Relaxed structures: amorphous Fe74Si16Ta10

A learned potential made each cell by melting and quenching, and DFT then relaxed it at 0 K.

A cell of the glass, with its volume free (Fe74Si16Ta10), relaxed in r2SCAN:
100
Lattice="10.7684 0 0 0 10.7684 0 0 0 10.7684" pbc="T T T"
Fe 9.156 3.271 0.35
Fe 6.925 10.184 0.255
Fe 5.227 1.315 0.428
Ta 0.337 7.494 0.388
Fe 0.586 4.453 0.516
Fe 2.436 5.93 0.75
Fe 4.792 5.59 0.825
Si 4.117 3.352 0.857
Fe 6.361 7.75 0.945
Fe 8.57 0.857 1.016
Fe 3.607 7.972 1.003
Fe 2.016 9.82 1.088
Si 10.409 10.066 1.071
Fe 2.842 1.319 1.341
Fe 8.574 8.643 1.302
Ta 6.782 3.314 1.539
Ta 8.994 5.833 1.625
Fe 4.833 10.115 1.678
Fe 0.129 1.696 1.759
Fe 2.311 3.847 2.267
Si 6.447 5.811 2.325
Fe 6.71 0.914 2.513
Fe 0.766 5.871 2.553
Fe 10.293 3.837 2.72
Si 2.026 7.951 2.769
Fe 7.08 9.41 2.844
Fe 4.457 1.897 2.911
Fe 4.896 4.324 3.034
Fe 8.573 2.325 3.101
Fe 9.17 10.675 3.137
Fe 0.848 10.493 3.202
Ta 4.813 7.895 3.261
Ta 10.204 8.22 3.274
Fe 3.157 10.393 3.406
Fe 7.63 7.224 3.529
Fe 1.981 1.935 3.645
Fe 3.143 5.82 3.669
Fe 7.645 4.599 3.973
Fe 5.491 10.585 4.134
Si 9.724 5.842 4.268
Fe 10.486 1.606 4.429
Si 1.145 4.276 4.431
Fe 3.508 3.562 4.716
Ta 6.21 2.577 4.766
Fe 1.184 6.632 4.828
Si 8.211 9.134 4.889
Fe 1.63 8.889 5.039
Fe 9.568 3.599 5.056
Fe 8.148 0.886 5.264
Fe 3.953 1.338 5.275
Ta 5.424 5.501 5.331
Fe 6.055 8.306 5.307
Fe 10.243 10.156 5.459
Fe 1.679 0.45 5.65
Fe 3.662 7.399 5.702
Fe 3.825 9.716 5.685
Fe 7.93 6.616 5.797
Fe 10.172 7.724 6.062
Fe 1.302 2.74 6.178
Fe 2.536 5.098 6.232
Si 7.813 4.179 6.465
Ta 6.137 10.552 6.584
Ta 10.512 5.115 6.981
Ta 9.638 2.038 7.094
Fe 4.419 3.311 7.141
Si 1.633 7.123 7.139
Fe 8.304 8.802 7.2
Si 6.068 7.284 7.335
Fe 3.629 0.748 7.539
Fe 6.602 2.244 7.501
Fe 1.915 9.485 7.48
Fe 3.88 6.186 7.819
Si 10.292 10.149 7.827
Fe 6.029 4.914 7.947
Fe 4.369 8.943 7.913
Fe 1.278 1.162 8.137
Si 2.189 3.626 8.093
Fe 8.197 6.284 8.112
Fe 8.022 0.259 8.251
Fe 10.473 7.634 8.558
Fe 8.337 3.664 8.779
Fe 5.539 0.404 9.043
Fe 6.827 8.86 8.986
Fe 1.394 5.686 9.143
Fe 0.149 3.235 9.152
Fe 2.578 7.925 9.451
Fe 3.383 2.185 9.606
Fe 3.651 4.71 9.611
Fe 5.402 6.813 9.605
Fe 9.853 1.048 9.725
Fe 5.633 3.342 9.709
Fe 9.769 5.389 9.744
Fe 0.82 9.765 9.718
Fe 9.16 9.431 9.817
Fe 3.114 10.527 9.759
Si 7.377 1.782 9.959
Si 8.409 7.27 10.23
Si 4.897 9.094 10.236
Fe 7.17 5.169 10.427
Si 1.29 1.247 10.468

A cell of the glass, with its volume free (Fe74Si16Ta10), relaxed in r2SCAN:
100
Lattice="10.7799 0 0 0 10.7799 0 0 0 10.7799" pbc="T T T"
Si 6.782 3.457 0.007
Fe 9.211 3.223 0.086
Fe 6.073 10.163 0.097
Fe 4.593 7.978 0.169
Fe 5.134 1.563 0.296
Fe 0.695 10.257 0.434
Si 2.224 8.257 0.515
Si 2.617 0.97 0.643
Fe 3.173 5.946 0.588
Si 9.664 1.04 0.698
Si 9.916 5.902 0.705
Fe 8.508 9.685 0.769
Fe 0.642 4.274 1.051
Fe 10.662 8.172 1.428
Fe 7.536 1.7 1.493
Ta 5.714 5.806 1.543
Fe 8.172 7.001 1.512
Fe 3.972 9.921 1.487
Ta 3.026 3.407 1.702
Fe 0.821 1.719 2.015
Fe 5.627 3.143 2.102
Ta 8.261 4.393 2.16
Ta 6.237 8.66 2.319
Fe 1.435 6.465 2.364
Fe 3.747 7.484 2.372
Si 5.653 0.641 2.666
Fe 1.819 9.511 2.666
Fe 10.187 10.493 2.659
Si 8.845 8.591 2.938
Fe 3.328 0.952 2.992
Fe 7.894 0.015 3.155
Fe 9.92 6.391 3.231
Fe 9.521 2.09 3.339
Ta 0.676 4.02 3.533
Fe 3.252 5.198 3.78
Fe 4.12 9.409 3.809
Si 6.2 4.694 3.897
Fe 7.545 6.753 3.944
Fe 7.256 2.513 3.988
Fe 1.016 0.747 4.111
Fe 4.865 2.621 4.264
Fe 2.527 7.663 4.408
Fe 2.605 2.558 4.494
Fe 9.102 4.492 4.57
Fe 5.135 6.8 4.597
Ta 0.106 8.663 4.588
Si 6.112 9.085 4.822
Fe 8.412 9.277 5.128
Fe 0.767 6.051 5.164
Si 7.318 0.615 5.341
Fe 2.237 9.954 5.333
Fe 9.854 0.406 5.484
Ta 4.449 0.47 5.571
Fe 0.202 2.594 5.56
Si 9.296 6.743 5.736
Fe 4.76 4.463 5.805
Fe 8.646 2.556 6.045
Si 2.096 4.177 6.06
Fe 3.11 6.285 6.211
Fe 4.242 8.467 6.287
Ta 7.317 4.945 6.38
Fe 7.043 7.615 6.356
Fe 1.876 1.268 6.677
Fe 6.333 2.198 6.833
Fe 10.198 4.421 6.806
Fe 1.48 7.984 6.799
Fe 3.937 2.577 6.874
Fe 6.344 9.963 6.952
Si 0.451 10.179 7.159
Fe 5.263 6.364 7.333
Fe 9.289 8.736 7.36
Fe 8.256 0.596 7.533
Fe 3.034 10.026 7.669
Fe 1.229 5.729 7.879
Fe 10.234 1.912 8.019
Fe 1.46 3.182 8.064
Fe 3.548 4.709 8.095
Fe 9.667 6.368 8.161
Fe 5.823 3.886 8.449
Fe 8.248 3.397 8.472
Si 7.384 7.077 8.505
Fe 5.529 0.564 8.655
Fe 5.365 8.649 8.719
Ta 3.138 7.336 8.802
Fe 7.623 9.536 9.019
Fe 1.42 0.492 9.062
Fe 0.897 8.716 9.142
Ta 3.423 2.119 9.262
Si 10.447 4.335 9.252
Fe 9.843 10.518 9.353
Fe 5.442 6.032 9.685
Fe 7.71 1.248 9.842
Fe 3.516 10.035 9.939
Si 2.149 4.369 10.008
Fe 9.347 7.903 9.983
Fe 7.952 5.447 10.139
Fe 0.935 6.486 10.22
Fe 0.765 2.318 10.427
Fe 4.506 4.028 10.628
Fe 6.9 7.838 10.636

A cell of the glass, with its volume free (Fe74Si16Ta10), relaxed in r2SCAN:
100
Lattice="10.7665 0 0 0 10.7665 0 0 0 10.7665" pbc="T T T"
Fe 4.422 2.515 0.031
Fe 6.711 3.506 0.034
Fe 9.279 0.699 0.195
Fe 3.405 4.67 0.541
Fe 5.673 6.354 0.516
Fe 10.726 2.507 0.837
Si 8.032 5.516 0.88
Fe 3.518 7.518 0.906
Fe 7.031 0.913 0.981
Fe 5.746 9.267 0.985
Si 1.622 8.943 1.069
Fe 10.495 4.886 1.316
Si 8.361 9.531 1.405
Fe 4.748 0.872 1.673
Fe 8.467 3.203 1.722
Ta 10.148 7.456 1.962
Ta 2.114 1.176 2.052
Fe 1.756 3.655 2.083
Si 1.765 5.924 2.061
Fe 6.261 4.58 2.249
Fe 10.715 10.15 2.201
Fe 7.373 7.461 2.324
Si 4.01 3.104 2.506
Fe 3.632 9.764 2.451
Fe 8.903 0.945 2.57
Fe 4.131 5.64 2.67
Fe 5.061 7.853 2.912
Fe 8.734 5.243 3.103
Fe 6.302 10.159 3.068
Ta 6.477 2.134 3.188
Ta 2.336 7.88 3.528
Ta 10.402 3.154 3.596
Fe 8.639 9.566 3.718
Fe 0.274 6.026 3.988
Fe 4.261 1.152 4.246
Fe 6.594 5.83 4.201
Si 2.106 10.451 4.17
Fe 0.005 0.638 4.324
Fe 2.519 4.854 4.284
Fe 8.888 7.246 4.372
Fe 0.065 8.853 4.525
Fe 2.01 2.442 4.645
Fe 4.869 3.938 4.559
Fe 7.676 3.705 4.741
Fe 6.659 8.276 4.674
Fe 8.518 1.24 4.848
Fe 4.256 9.475 4.943
Ta 4.506 6.694 5.292
Fe 6.57 10.682 5.346
Si 9.493 4.965 5.46
Si 1.861 6.665 5.808
Fe 6.298 2.253 5.974
Fe 0.946 4.501 6.15
Fe 10.028 2.725 6.176
Fe 1.836 9.051 6.194
Fe 2.409 0.654 6.3
Fe 10.346 7.059 6.268
Ta 8.626 9.337 6.277
Fe 3.791 2.861 6.52
Ta 7.612 6.445 6.526
Si 4.722 0.641 6.57
Fe 10.651 0.445 6.658
Fe 5.801 4.504 6.678
Fe 5.584 8.743 6.799
Fe 3.24 5.135 7.098
Si 8.298 1.235 7.153
Fe 3.291 7.647 7.476
Fe 1.575 2.665 7.574
Si 5.305 6.494 7.845
Si 0.157 9.001 7.809
Fe 7.827 3.631 7.859
Fe 9.903 4.95 7.906
Fe 3.639 9.879 7.92
Fe 6.49 10.672 7.958
Fe 0.967 6.695 8.281
Fe 5.633 2.459 8.366
Fe 9.273 7.49 8.378
Si 7.227 8.354 8.378
Fe 1.453 0.15 8.506
Fe 3.556 1.336 8.619
Fe 9.283 10.424 8.723
Ta 10.258 2.121 8.853
Si 3.258 3.695 8.99
Fe 7.527 5.726 9.156
Fe 5.338 4.702 9.317
Fe 2.104 8.637 9.446
Fe 7.613 1.693 9.472
Fe 3.325 6.194 9.458
Ta 4.922 8.436 9.568
Fe 0.944 4.424 9.673
Si 5.403 0.442 10.026
Si 9.942 6.187 10.116
Fe 7.442 9.943 10.075
Fe 1.939 2.169 10.25
Fe 9.099 3.906 10.155
Fe 10.263 8.784 10.336
Fe 0.769 0.149 10.716
Fe 1.343 6.749 10.744
Fe 7.924 7.693 10.657
Fe 3.251 10.462 10.682

A cell of the glass, with its volume free (Fe74Si16Ta10), relaxed in r2SCAN:
100
Lattice="10.7641 0 0 0 10.7641 0 0 0 10.7641" pbc="T T T"
Fe 4.934 3.356 0.132
Ta 1.176 0.485 0.237
Fe 9.235 1.42 0.215
Fe 9.888 4.148 0.15
Fe 7.609 8.132 0.183
Si 3.896 1.072 0.262
Si 9.589 9.765 0.38
Fe 2.588 3.149 0.679
Fe 6.347 1.303 0.808
Ta 10.188 6.99 0.754
Fe 1.258 5.115 0.938
Fe 3.003 9.599 0.984
Si 4.527 7.692 1.052
Fe 2.216 7.369 1.244
Fe 8.213 5.525 1.347
Fe 0.282 2.702 1.492
Fe 6.29 4.201 1.948
Fe 7.894 10.498 1.938
Fe 3.837 5.238 1.95
Fe 6.196 6.622 2.143
Fe 0.535 9.083 2.224
Fe 10.148 0.525 2.314
Ta 8.419 2.727 2.31
Fe 4.25 0.036 2.456
Fe 5.864 9.179 2.505
Fe 1.979 1.093 2.641
Ta 4.413 2.563 2.597
Fe 7.963 8.136 2.594
Fe 10.235 4.662 2.833
Fe 1.902 3.686 3.085
Si 6.376 0.876 3.295
Si 9.814 7.153 3.302
Ta 1.445 6.376 3.433
Fe 4.008 7.307 3.404
Fe 7.806 5.472 3.643
Fe 2.496 9.257 3.577
Fe 10.663 2.278 3.85
Si 9.33 9.7 3.943
Fe 5.258 5.144 3.999
Fe 6.567 3.163 4.248
Si 6.28 7.486 4.285
Fe 0.634 0.002 4.5
Si 3.415 0.638 4.549
Fe 8.411 1.155 4.577
Fe 3.503 2.98 4.856
Fe 8.922 3.691 4.852
Fe 7.065 9.871 4.945
Fe 4.598 9.258 4.968
Fe 2.918 5.214 5.118
Fe 0.339 8.315 5.062
Fe 0.645 4.057 5.217
Fe 9.816 5.879 5.175
Fe 8.424 7.844 5.167
Si 2.581 7.703 5.543
Fe 5.698 1.231 5.657
Fe 1.572 1.822 5.664
Fe 4.649 6.639 5.781
Fe 7.029 5.586 5.934
Fe 9.908 1.826 6.317
Fe 2.48 10.116 6.268
Fe 9.897 10.026 6.394
Fe 7.45 2.861 6.505
Ta 5.063 3.94 6.488
Fe 0.978 6.01 6.558
Fe 6.337 8.074 6.553
Si 9.791 7.51 6.994
Si 7.751 0.59 7.086
Si 3.646 1.403 7.093
Fe 2.515 3.666 7.064
Fe 9.066 4.786 7.163
Fe 3.992 8.458 7.392
Fe 5.534 10.292 7.401
Fe 0.262 3.462 7.647
Fe 8.046 9.156 7.676
Fe 2.977 6.106 7.77
Ta 1.283 8.576 7.839
Fe 1.224 0.803 7.858
Fe 5.301 6.32 8.04
Fe 7.713 6.777 8.078
Fe 6.763 4.346 8.416
Ta 8.677 2.505 8.728
Fe 10.522 5.945 8.677
Fe 9.857 0.056 8.836
Ta 5.723 1.757 8.839
Fe 4.245 4.14 8.845
Si 6.059 8.436 8.968
Fe 3.257 10.449 9.008
Fe 2.804 2.24 9.209
Fe 1.675 4.465 9.288
Fe 9.696 8.292 9.28
Si 0.393 2.471 9.739
Fe 3.565 8.067 9.695
Fe 7.507 10.578 9.686
Si 8.502 5.522 9.775
Si 1.537 6.786 9.791
Fe 1.004 8.958 10.34
Fe 3.467 5.689 10.448
Ta 6.003 5.895 10.468
Fe 7.424 3.454 10.693
Fe 5.349 9.901 10.741
